Relaxed structures: I4/mmm Rb2HgO2(101) on Immm CsS(101)

5 cells of Rb2HgO2(101) on 4 of CsS(101), with [15-1] along [11-1]; the film is strained by +0.4% and −1.2% in the plane and +1.2% along its normal. The learned potential PET-MAD placed the film on the substrate, for up to three pairs of terminations. DFT then relaxed up to 6 Å on each side of the interface, with the rest of the substrate held and the rest of the film rigid, and the same atoms of each slab alone.

The interface (40 Cs, 25 Hg, 50 O, 50 Rb and 40 S atoms), relaxed in r2SCAN+rVV10:
205
Lattice="12.6108 0 0 -4.0872 11.9301 0 0 0 53.76" pbc="T T F"
Cs -0.369 4.771 6.556
Cs 5.936 4.771 6.556
Cs -2.413 10.736 6.556
Cs 3.893 10.736 6.556
S 1.467 2.15 7.674
S 7.773 2.15 7.674
S 2.705 3.867 7.659
S 9.01 3.867 7.659
S -0.577 8.115 7.674
S 5.729 8.115 7.674
S 0.661 9.832 7.659
S 6.966 9.832 7.659
Cs 4.609 1.216 8.827
Cs 10.915 1.216 8.827
Cs 2.565 7.181 8.827
Cs 8.871 7.181 8.827
Cs 1.7 3.295 10.922
Cs 8.006 3.295 10.922
Cs -0.343 9.26 10.922
Cs 5.962 9.26 10.922
S 3.603 0.637 12.105
S 9.909 0.637 12.105
S 4.827 2.35 12.105
S 11.132 2.35 12.105
S 1.56 6.602 12.105
S 7.865 6.602 12.105
S 2.783 8.315 12.105
S 9.089 8.315 12.105
Cs -1.615 5.659 13.281
Cs 4.69 5.659 13.281
Cs -3.659 11.624 13.281
Cs 2.646 11.624 13.281
Cs 3.785 1.801 15.374
Cs 10.09 1.801 15.374
Cs 1.741 7.766 15.374
Cs 8.047 7.766 15.374
S 0.61 0.858 16.549
S 6.915 0.858 16.549
S 3.648 5.11 16.549
S 9.953 5.11 16.549
S -1.434 6.823 16.549
S 4.872 6.823 16.549
S 1.604 11.075 16.549
S 7.91 11.075 16.549
Cs 0.473 4.167 17.724
Cs 6.778 4.167 17.724
Cs -1.571 10.132 17.724
Cs 4.735 10.132 17.724
Cs 5.873 0.309 19.818
Cs 12.178 0.309 19.818
Cs 3.83 6.274 19.818
Cs 10.135 6.274 19.818
S -0.569 3.618 20.993
S 5.736 3.618 20.993
S 0.655 5.331 20.993
S 6.96 5.331 20.993
S -2.613 9.583 20.993
S 3.693 9.583 20.993
S -1.389 11.296 20.993
S 4.916 11.296 20.993
Cs 6.831 8.584 21.959
Cs 2.551 2.727 22.36
Cs 8.852 2.708 22.407
Cs 0.448 8.727 22.567
Cs -0.448 4.813 24.045
Cs 3.885 10.816 24.16
Cs 5.951 4.869 24.3
Cs -2.466 10.98 24.314
S 7.194 9.671 25.049
S 5.761 8.163 25.432
S 2.603 4.15 25.584
S 9.134 4.208 25.591
S 1.414 2.392 25.744
S 0.687 10.289 25.808
S 8.104 2.37 25.895
S -0.547 8.619 26.241
Cs 4.733 1.723 26.683
Cs 8.827 7.511 27.066
Cs -0.189 5.27 27.522
Cs 5.443 10.72 27.556
Rb 5.362 6.544 28.67
Rb 1.974 9.013 28.681
Rb -1.149 11.142 28.684
Rb -0.278 1.782 28.778
Rb 8.731 3.954 28.81
O 6.932 8.647 29.443
O 10.245 6.212 29.487
O 4.309 1.432 29.586
O 0.915 3.934 29.82
O 3.547 11.019 29.77
Hg 8.095 10.121 30.006
Hg 5.397 2.984 30.075
Hg -1.269 7.743 30.057
Hg 2.138 5.414 30.19
Hg 8.72 0.64 30.278
O 6.506 4.556 30.531
O 3.299 6.968 30.526
O -3.385 11.65 30.516
O -0.143 9.263 30.62
O 9.932 2.146 30.666
Rb 8.045 6.707 31.313
Rb 2.16 1.93 31.364
Rb 4.743 9.093 31.397
Rb 1.339 11.476 31.392
Rb -1.266 4.348 31.458
Rb 11.515 0.791 32.716
Rb 8.116 3.213 32.738
Rb 4.815 5.576 32.71
Rb 1.467 7.973 32.696
Rb -1.869 10.338 32.71
O 3.644 0.655 33.424
O 0.31 3.031 33.433
O 9.55 5.453 33.407
O 6.263 7.801 33.397
O 2.906 10.19 33.425
Hg 4.827 2.107 34.011
Hg 1.487 4.493 34.011
Hg -1.852 6.879 34.011
Hg 7.419 9.265 34.011
Hg 4.079 11.651 34.011
O 9.382 1.079 34.721
O 6.043 3.465 34.721
O 2.703 5.851 34.721
O -0.637 8.237 34.721
O 8.635 10.623 34.721
Rb 1.466 1.047 35.275
Rb 10.737 3.433 35.275
Rb 7.398 5.819 35.275
Rb 4.058 8.205 35.275
Rb 0.718 10.591 35.275
Rb 7.544 2.261 36.724
Rb 4.205 4.647 36.724
Rb 0.865 7.033 36.724
Rb -2.474 9.419 36.724
Rb 6.797 11.806 36.724
O -0.369 2.226 37.279
O 8.902 4.612 37.279
O 5.562 6.998 37.279
O 2.223 9.384 37.279
O -1.117 11.77 37.279
Hg 4.18 1.202 37.989
Hg 0.84 3.587 37.989
Hg 10.112 5.973 37.989
Hg 6.772 8.36 37.989
Hg 3.432 10.746 37.989
O 8.735 0.173 38.699
O 5.396 2.559 38.699
O 2.056 4.945 38.699
O -1.283 7.331 38.699
O 7.988 9.717 38.699
Rb 0.819 0.142 39.254
Rb 10.09 2.528 39.254
Rb 6.751 4.914 39.254
Rb 3.411 7.3 39.254
Rb 0.072 9.686 39.254
Rb 6.897 1.356 40.702
Rb 3.558 3.742 40.702
Rb 0.218 6.128 40.702
Rb 9.489 8.514 40.702
Rb 6.15 10.9 40.702
O 11.594 1.32 41.257
O 8.255 3.707 41.257
O 4.915 6.093 41.257
O 1.576 8.479 41.257
O -1.764 10.864 41.257
Hg 3.533 0.296 41.968
Hg 0.194 2.682 41.968
Hg 9.465 5.068 41.968
Hg 6.125 7.454 41.968
Hg 2.786 9.84 41.968
O 4.717 1.753 42.555
O 1.378 4.139 42.555
O -1.962 6.525 42.555
O 7.309 8.911 42.555
O 3.97 11.297 42.555
Rb 9.469 1.585 43.297
Rb 6.129 3.971 43.297
Rb 2.79 6.357 43.297
Rb -0.55 8.743 43.297
Rb 8.721 11.129 43.297
Rb 6.195 0.387 44.586
Rb 2.856 2.773 44.586
Rb -0.484 5.159 44.586
Rb 8.787 7.545 44.586
Rb 5.448 9.931 44.586
O 10.982 0.185 45.537
O 7.642 2.571 45.537
O 4.302 4.957 45.537
O 0.963 7.343 45.537
O -2.377 9.729 45.537
Hg -0.462 1.732 45.971
Hg 8.809 4.118 45.971
Hg 5.47 6.504 45.971
Hg 2.13 8.89 45.971
Hg -1.209 11.276 45.971
O 4.029 0.872 46.314
O 0.689 3.258 46.314
O 9.96 5.644 46.314
O 6.621 8.03 46.314
O 3.281 10.416 46.314
Rb 8.713 0.543 47.165
Rb 5.374 2.929 47.165
Rb 2.034 5.315 47.165
Rb -1.305 7.701 47.165
Rb 7.966 10.087 47.165

The strained slab of I4/mmm Rb2HgO2(101) alone (25 Hg, 50 O and 50 Rb atoms), relaxed in r2SCAN+rVV10:
125
Lattice="12.6108 0 0 -4.0872 11.9301 0 0 0 32" pbc="T T F"
Rb -0.4 1.86 6.88
Rb 8.871 4.246 6.88
Rb 5.531 6.633 6.881
Rb 2.192 9.018 6.88
Rb -1.147 11.404 6.881
O 4.324 1.503 7.683
O 0.983 3.89 7.683
O 10.255 6.275 7.683
O 6.916 8.662 7.684
O 3.576 11.047 7.683
Hg 8.799 0.65 8.046
Hg 5.46 3.036 8.046
Hg 2.119 5.422 8.046
Hg -1.219 7.808 8.046
Hg 8.052 10.194 8.047
O 9.952 2.211 8.464
O 6.613 4.598 8.464
O 3.273 6.984 8.464
O -0.066 9.369 8.465
O -3.406 11.756 8.465
Rb 2.167 2.006 9.418
Rb -1.173 4.392 9.418
Rb 8.099 6.778 9.417
Rb 4.759 9.164 9.418
Rb 1.42 11.55 9.418
Rb 11.481 0.805 10.694
Rb 8.141 3.191 10.694
Rb 4.801 5.577 10.694
Rb 1.461 7.963 10.694
Rb -1.878 10.348 10.695
O 3.64 0.634 11.431
O 0.301 3.02 11.431
O 9.572 5.406 11.431
O 6.232 7.792 11.431
O 2.893 10.178 11.431
Hg 4.82 2.088 12.03
Hg 1.48 4.474 12.03
Hg -1.86 6.86 12.03
Hg 7.412 9.246 12.03
Hg 4.072 11.632 12.03
O 9.375 1.06 12.739
O 6.035 3.446 12.739
O 2.696 5.832 12.739
O -0.644 8.218 12.739
O 8.627 10.604 12.739
Rb 1.459 1.028 13.294
Rb 10.73 3.414 13.294
Rb 7.39 5.801 13.294
Rb 4.051 8.187 13.294
Rb 0.711 10.573 13.294
Rb 7.537 2.243 14.742
Rb 4.197 4.629 14.742
Rb 0.858 7.015 14.742
Rb -2.482 9.401 14.742
Rb 6.789 11.787 14.742
O -0.377 2.207 15.297
O 8.894 4.593 15.297
O 5.555 6.979 15.297
O 2.215 9.365 15.297
O -1.124 11.751 15.297
Hg 4.173 1.183 16.008
Hg 0.833 3.569 16.008
Hg 10.104 5.955 16.008
Hg 6.765 8.341 16.008
Hg 3.425 10.727 16.008
O 8.728 0.154 16.718
O 5.389 2.541 16.718
O 2.049 4.927 16.718
O -1.291 7.313 16.718
O 7.98 9.699 16.718
Rb 0.812 0.123 17.272
Rb 10.083 2.509 17.272
Rb 6.743 4.895 17.272
Rb 3.404 7.281 17.272
Rb 0.064 9.667 17.272
Rb 6.89 1.337 18.721
Rb 3.551 3.723 18.721
Rb 0.211 6.109 18.721
Rb 9.482 8.495 18.721
Rb 6.143 10.881 18.721
O 11.587 1.302 19.276
O 8.248 3.688 19.276
O 4.908 6.074 19.276
O 1.568 8.46 19.276
O -1.771 10.846 19.276
Hg 3.526 0.277 19.986
Hg 0.186 2.663 19.986
Hg 9.457 5.049 19.986
Hg 6.118 7.435 19.986
Hg 2.778 9.822 19.986
O 4.71 1.734 20.574
O 1.37 4.12 20.574
O -1.969 6.506 20.574
O 7.302 8.892 20.574
O 3.962 11.278 20.574
Rb 9.461 1.566 21.315
Rb 6.122 3.952 21.315
Rb 2.782 6.338 21.315
Rb -0.557 8.724 21.315
Rb 8.714 11.11 21.315
Rb 6.188 0.368 22.605
Rb 2.849 2.755 22.605
Rb -0.491 5.141 22.605
Rb 8.78 7.527 22.605
Rb 5.441 9.913 22.605
O 10.974 0.166 23.556
O 7.635 2.552 23.556
O 4.295 4.938 23.556
O 0.956 7.324 23.556
O -2.384 9.71 23.556
Hg -0.469 1.713 23.989
Hg 8.802 4.1 23.989
Hg 5.462 6.486 23.989
Hg 2.123 8.872 23.989
Hg -1.217 11.258 23.989
O 4.021 0.853 24.333
O 0.682 3.239 24.333
O 9.953 5.625 24.333
O 6.613 8.011 24.333
O 3.274 10.397 24.333
Rb 8.706 0.524 25.183
Rb 5.367 2.91 25.183
Rb 2.027 5.296 25.183
Rb -1.313 7.682 25.183
Rb 7.959 10.068 25.183
